Relaxed structures from a DFT study of a vacancy of S in free-standing monolayer WSSe (Janus 2H)

They can include metastable forms and reference structures, such as a clean host or a free molecule. Learned potentials proposed many of the starting structures, and made any amorphous part.

A slab (S35Se36W36, charge +1, net moment 1 μB), relaxed in HSE06:
107
Lattice="19.3317 0 0 -9.6658 16.7417 0 0 0 19" pbc="T T F"
Se 0 1.861 7.829
Se 3.215 1.878 7.893
Se 6.442 1.865 7.937
Se 9.666 1.864 7.943
Se 12.89 1.865 7.937
Se 16.117 1.878 7.893
Se -1.624 4.636 7.893
Se 1.623 4.636 7.894
Se 4.835 4.651 7.939
Se 8.055 4.652 7.949
Se 11.277 4.652 7.949
Se 14.496 4.652 7.939
Se -3.226 7.436 7.937
Se 0 7.438 7.924
Se 3.226 7.436 7.937
Se 6.446 7.439 7.949
Se 12.885 7.439 7.949
Se -4.836 10.228 7.943
Se -1.613 10.229 7.934
Se 1.613 10.229 7.934
Se 4.836 10.228 7.943
Se 8.057 10.228 7.949
Se 11.275 10.228 7.949
Se -6.449 13.019 7.937
Se -3.224 13.02 7.934
Se 0 13.021 7.932
Se 3.224 13.02 7.933
Se 6.449 13.019 7.936
Se 9.666 13.017 7.938
Se -8.073 15.806 7.892
Se -4.835 15.812 7.923
Se -1.611 15.814 7.933
Se 1.612 15.814 7.933
Se 4.835 15.812 7.923
Se 8.074 15.807 7.892
Se 9.666 7.44 7.954
W 0 0.056 9.548
W 3.191 0.017 9.591
W 6.435 0.002 9.624
W 9.666 0 9.63
W 12.897 0.002 9.624
W 16.141 0.016 9.591
W -1.562 2.762 9.55
W 1.561 2.761 9.551
W 4.817 2.787 9.625
W 8.051 2.789 9.638
W 11.281 2.789 9.638
W 14.516 2.787 9.625
W 0 5.545 9.592
W -3.212 5.567 9.625
W 3.212 5.568 9.625
W 6.438 5.576 9.642
W 9.666 5.578 9.646
W 12.893 5.577 9.642
W -4.831 8.367 9.638
W -1.609 8.362 9.625
W 1.609 8.362 9.624
W 4.831 8.367 9.638
W 8.053 8.371 9.646
W 11.278 8.371 9.646
W -6.446 11.164 9.638
W -3.222 11.16 9.631
W 0 11.159 9.626
W 3.222 11.161 9.63
W 6.446 11.164 9.638
W 9.666 11.166 9.642
W -8.061 13.965 9.624
W -4.839 13.957 9.624
W -1.612 13.952 9.625
W 1.613 13.952 9.625
W 4.839 13.957 9.624
W 8.06 13.966 9.624
S 3.139 1.86 11.106
S 16.193 1.86 11.106
S -1.571 4.578 11.106
S 1.571 4.578 11.106
S 0 7.408 11.135
S -4.861 15.827 11.134
S 4.862 15.827 11.134
S -8.098 15.882 11.105
S 8.098 15.881 11.105
S 6.426 1.855 11.151
S 9.666 1.856 11.16
S 12.906 1.855 11.151
S 4.818 4.641 11.153
S 8.05 4.645 11.167
S 11.281 4.645 11.167
S 14.514 4.641 11.154
S -3.21 7.427 11.152
S 3.209 7.427 11.152
S 6.438 7.438 11.167
S 9.666 7.44 11.171
S 12.894 7.438 11.167
S -4.83 10.232 11.161
S -1.608 10.225 11.151
S 1.608 10.225 11.151
S 4.83 10.232 11.16
S 8.053 10.236 11.167
S 11.278 10.236 11.167
S -6.449 13.038 11.152
S -3.225 13.026 11.151
S 0 13.021 11.151
S 3.226 13.026 11.151
S 6.449 13.038 11.151
S 9.666 13.038 11.153
S -1.617 15.812 11.15
S 1.618 15.812 11.15

A slab (S35Se36W36, charge +1, net moment 1 μB), relaxed in rev-vdW-DF2:
107
Lattice="19.4273 0 0 -9.7137 16.8245 0 0 0 19" pbc="T T F"
Se 0 1.87 7.783
Se 3.229 1.887 7.888
Se 6.474 1.875 7.94
Se 12.954 1.875 7.94
Se 16.198 1.887 7.887
Se -1.63 4.659 7.887
Se 1.63 4.658 7.888
Se 4.86 4.675 7.939
Se 14.567 4.676 7.939
Se -3.242 7.474 7.94
Se 0 7.477 7.923
Se 3.242 7.474 7.94
Se -1.621 10.28 7.942
Se 1.621 10.28 7.942
Se -6.481 13.084 7.94
Se -3.24 13.084 7.942
Se 0 13.086 7.942
Se 3.24 13.084 7.942
Se 6.481 13.084 7.94
Se 9.714 13.081 7.939
Se -8.114 15.887 7.886
Se -4.857 15.89 7.923
Se -1.619 15.892 7.942
Se 1.619 15.893 7.942
Se 4.857 15.89 7.922
Se 8.114 15.887 7.886
Se 9.714 1.874 7.952
Se 8.095 4.675 7.958
Se 11.332 4.675 7.958
Se 6.478 7.477 7.958
Se 9.714 7.477 7.964
Se 12.949 7.477 7.958
Se -4.86 10.279 7.953
Se 4.86 10.279 7.952
Se 8.096 10.279 7.958
Se 11.331 10.279 7.958
W 3.205 0.018 9.605
W 6.463 0.003 9.649
W 12.964 0.003 9.649
W 16.223 0.018 9.605
W 0 0.084 9.552
W -1.546 2.763 9.554
W 1.546 2.762 9.554
W 4.836 2.802 9.643
W 14.592 2.802 9.643
W -3.226 5.591 9.644
W 0 5.571 9.607
W 3.225 5.592 9.644
W 1.616 8.4 9.65
W -8.103 14.039 9.643
W -4.866 14.029 9.65
W 4.866 14.029 9.649
W 8.103 14.039 9.643
W 9.714 0 9.66
W 8.087 2.803 9.667
W 11.34 2.803 9.666
W 6.468 5.603 9.669
W 9.714 5.606 9.677
W 12.959 5.604 9.669
W -4.852 8.407 9.667
W -1.616 8.4 9.65
W 4.852 8.407 9.667
W 8.093 8.413 9.677
W 11.334 8.413 9.677
W -6.478 11.223 9.667
W -3.238 11.216 9.661
W 0 11.213 9.656
W 3.238 11.216 9.661
W 6.478 11.223 9.667
W 9.714 11.224 9.669
W -1.622 14.022 9.656
W 1.622 14.022 9.655
S 3.138 1.871 11.137
S 16.289 1.87 11.137
S -1.571 4.587 11.138
S 1.571 4.587 11.138
S -8.147 15.975 11.136
S 8.147 15.974 11.136
S 6.448 1.866 11.194
S 9.714 1.866 11.205
S 12.979 1.867 11.194
S 4.835 4.66 11.194
S 8.087 4.668 11.212
S 11.34 4.668 11.212
S 14.592 4.661 11.194
S 0 7.435 11.174
S -3.222 7.455 11.194
S 3.222 7.455 11.194
S 6.467 7.473 11.212
S 9.713 7.477 11.217
S 12.96 7.474 11.212
S -4.854 10.283 11.205
S -1.616 10.271 11.195
S 1.617 10.271 11.195
S 4.854 10.283 11.205
S 8.094 10.29 11.212
S 11.333 10.29 11.212
S -6.487 13.111 11.194
S -3.246 13.093 11.195
S 0 13.086 11.196
S 3.246 13.093 11.195
S 6.487 13.111 11.194
S 9.713 13.11 11.193
S -4.894 15.911 11.173
S -1.629 15.893 11.194
S 1.629 15.893 11.194
S 4.894 15.911 11.173

A slab (S35Se36W36), relaxed in rev-vdW-DF2:
107
Lattice="19.4273 0 0 -9.7137 16.8245 0 0 0 19" pbc="T T F"
Se 0.001 1.869 7.779
Se 3.23 1.886 7.89
Se 6.475 1.874 7.943
Se 12.954 1.875 7.943
Se 16.198 1.887 7.889
Se -1.631 4.659 7.889
Se 1.629 4.656 7.89
Se 4.861 4.675 7.94
Se 14.566 4.676 7.94
Se -3.242 7.474 7.943
Se 0 7.478 7.926
Se 3.242 7.473 7.943
Se -1.621 10.28 7.947
Se 1.622 10.28 7.946
Se -6.481 13.084 7.943
Se -3.24 13.084 7.947
Se 0 13.085 7.947
Se 3.24 13.084 7.946
Se 6.481 13.084 7.943
Se 9.714 13.08 7.94
Se -8.113 15.888 7.89
Se -4.856 15.889 7.926
Se -1.618 15.892 7.947
Se 1.619 15.892 7.946
Se 4.856 15.889 7.925
Se 8.114 15.887 7.889
Se 9.714 1.873 7.956
Se 8.096 4.675 7.961
Se 11.331 4.675 7.961
Se 6.478 7.477 7.96
Se 9.714 7.477 7.966
Se 12.949 7.478 7.961
Se -4.86 10.279 7.956
Se 4.861 10.279 7.956
Se 8.096 10.279 7.961
Se 11.332 10.279 7.961
W 3.206 0.018 9.608
W 16.222 0.018 9.606
W 0 0.088 9.551
W -1.542 2.761 9.551
W 1.543 2.758 9.553
W 4.835 2.803 9.643
W 14.594 2.804 9.643
W -3.227 5.589 9.643
W 0 5.571 9.607
W 3.226 5.587 9.643
W -8.106 14.04 9.643
W 8.106 14.04 9.643
W 6.464 0.004 9.653
W 9.714 0.001 9.664
W 12.964 0.004 9.652
W 8.088 2.802 9.669
W 11.34 2.802 9.669
W 6.469 5.604 9.67
W 9.714 5.607 9.679
W 12.958 5.604 9.67
W -4.852 8.406 9.669
W -1.617 8.399 9.653
W 1.617 8.399 9.652
W 4.852 8.406 9.669
W 8.093 8.412 9.679
W 11.334 8.413 9.679
W -6.478 11.223 9.67
W -3.239 11.215 9.664
W 0.001 11.213 9.66
W 3.239 11.215 9.664
W 6.478 11.223 9.669
W 9.714 11.223 9.67
W -4.866 14.028 9.653
W -1.621 14.022 9.66
W 1.622 14.022 9.66
W 4.867 14.028 9.652
S 3.138 1.871 11.139
S 16.291 1.87 11.138
S -1.571 4.586 11.139
S 1.57 4.584 11.139
S -8.147 15.975 11.139
S 8.147 15.976 11.138
S 6.447 1.868 11.197
S 9.714 1.867 11.208
S 12.982 1.868 11.196
S 4.835 4.661 11.197
S 8.087 4.668 11.214
S 11.34 4.668 11.214
S 14.592 4.661 11.197
S 0.001 7.433 11.175
S -3.223 7.453 11.197
S 3.222 7.452 11.196
S 6.467 7.473 11.214
S 9.714 7.477 11.221
S 12.959 7.473 11.215
S -4.855 10.282 11.208
S -1.616 10.27 11.198
S 1.618 10.269 11.198
S 4.855 10.282 11.208
S 8.094 10.29 11.215
S 11.333 10.29 11.215
S -6.489 13.111 11.197
S -3.246 13.093 11.198
S 0.001 13.085 11.2
S 3.247 13.093 11.198
S 6.49 13.111 11.197
S 9.714 13.111 11.197
S -4.894 15.911 11.175
S -1.629 15.894 11.198
S 1.631 15.894 11.198
S 4.896 15.912 11.174

A slab (S35Se36W36, charge -1, net moment 1 μB), relaxed in rev-vdW-DF2:
107
Lattice="19.4273 0 0 -9.7137 16.8245 0 0 0 19" pbc="T T F"
Se -0.017 1.864 7.775
Se 3.221 1.882 7.9
Se 6.467 1.873 7.95
Se 12.949 1.874 7.941
Se 16.184 1.882 7.877
Se 1.62 4.643 7.906
Se -1.638 4.692 7.859
Se 14.558 4.679 7.932
Se -3.245 7.485 7.936
Se 0.004 7.483 7.924
Se -1.617 10.285 7.945
Se -6.475 13.079 7.94
Se -3.233 13.083 7.945
Se 6.482 13.087 7.948
Se 9.712 13.079 7.941
Se -8.091 15.87 7.869
Se -4.844 15.885 7.921
Se -1.613 15.892 7.949
Se 4.868 15.894 7.934
Se 8.115 15.891 7.893
Se 9.71 1.873 7.962
Se 4.85 4.67 7.955
Se 8.087 4.673 7.97
Se 11.325 4.675 7.964
Se 3.236 7.466 7.952
Se 6.471 7.473 7.973
Se 9.707 7.476 7.973
Se 12.945 7.481 7.96
Se -4.859 10.282 7.955
Se 1.625 10.283 7.952
Se 4.86 10.277 7.966
Se 8.092 10.279 7.969
Se 11.33 10.279 7.963
Se 0.006 13.087 7.951
Se 3.245 13.086 7.953
Se 1.624 15.893 7.951
W 0.071 0.068 9.54
W -1.559 2.825 9.52
W 16.229 0.029 9.61
W 1.517 2.717 9.575
W 14.589 2.808 9.633
W -3.227 5.599 9.63
W -0.019 5.581 9.603
W -1.617 8.406 9.648
W -8.095 14.039 9.638
W -4.858 14.025 9.65
W 8.109 14.041 9.642
W -6.496 16.821 9.604
W 6.469 -0.002 9.655
W 9.717 0 9.668
W 12.965 0.005 9.655
W 4.827 2.794 9.652
W 8.083 2.798 9.676
W 11.339 2.802 9.671
W 3.215 5.584 9.653
W 6.461 5.599 9.681
W 9.709 5.605 9.684
W 12.955 5.608 9.667
W -4.853 8.41 9.667
W 1.614 8.403 9.657
W 4.845 8.404 9.679
W 8.089 8.412 9.687
W 11.332 8.414 9.681
W -6.476 11.222 9.669
W -3.235 11.217 9.663
W 0.002 11.215 9.662
W 3.239 11.218 9.671
W 6.477 11.226 9.676
W 9.716 11.223 9.673
W -1.617 14.021 9.661
W 1.625 14.023 9.665
W 4.869 14.031 9.659
S 16.3 1.898 11.124
S -1.582 4.607 11.146
S 1.548 4.571 11.14
S 8.178 15.986 11.124
S 3.131 1.846 11.151
S 6.444 1.86 11.203
S 9.715 1.866 11.212
S 12.985 1.871 11.196
S 4.823 4.653 11.205
S 8.083 4.665 11.221
S 11.341 4.669 11.215
S 14.594 4.665 11.185
S -0.005 7.438 11.174
S -3.223 7.457 11.191
S 3.213 7.45 11.205
S 6.462 7.471 11.222
S 9.713 7.477 11.225
S 12.96 7.475 11.213
S -4.852 10.283 11.206
S -1.616 10.271 11.198
S 1.616 10.273 11.204
S 4.854 10.283 11.215
S 8.095 10.292 11.219
S 11.336 10.291 11.216
S -6.483 13.11 11.194
S -3.242 13.091 11.198
S 0.003 13.086 11.203
S 3.249 13.096 11.205
S 6.494 13.118 11.202
S 9.719 13.115 11.193
S -4.885 15.902 11.176
S -1.625 15.891 11.201
S 1.634 15.895 11.203
S 4.903 15.919 11.175
S -8.118 15.962 11.157
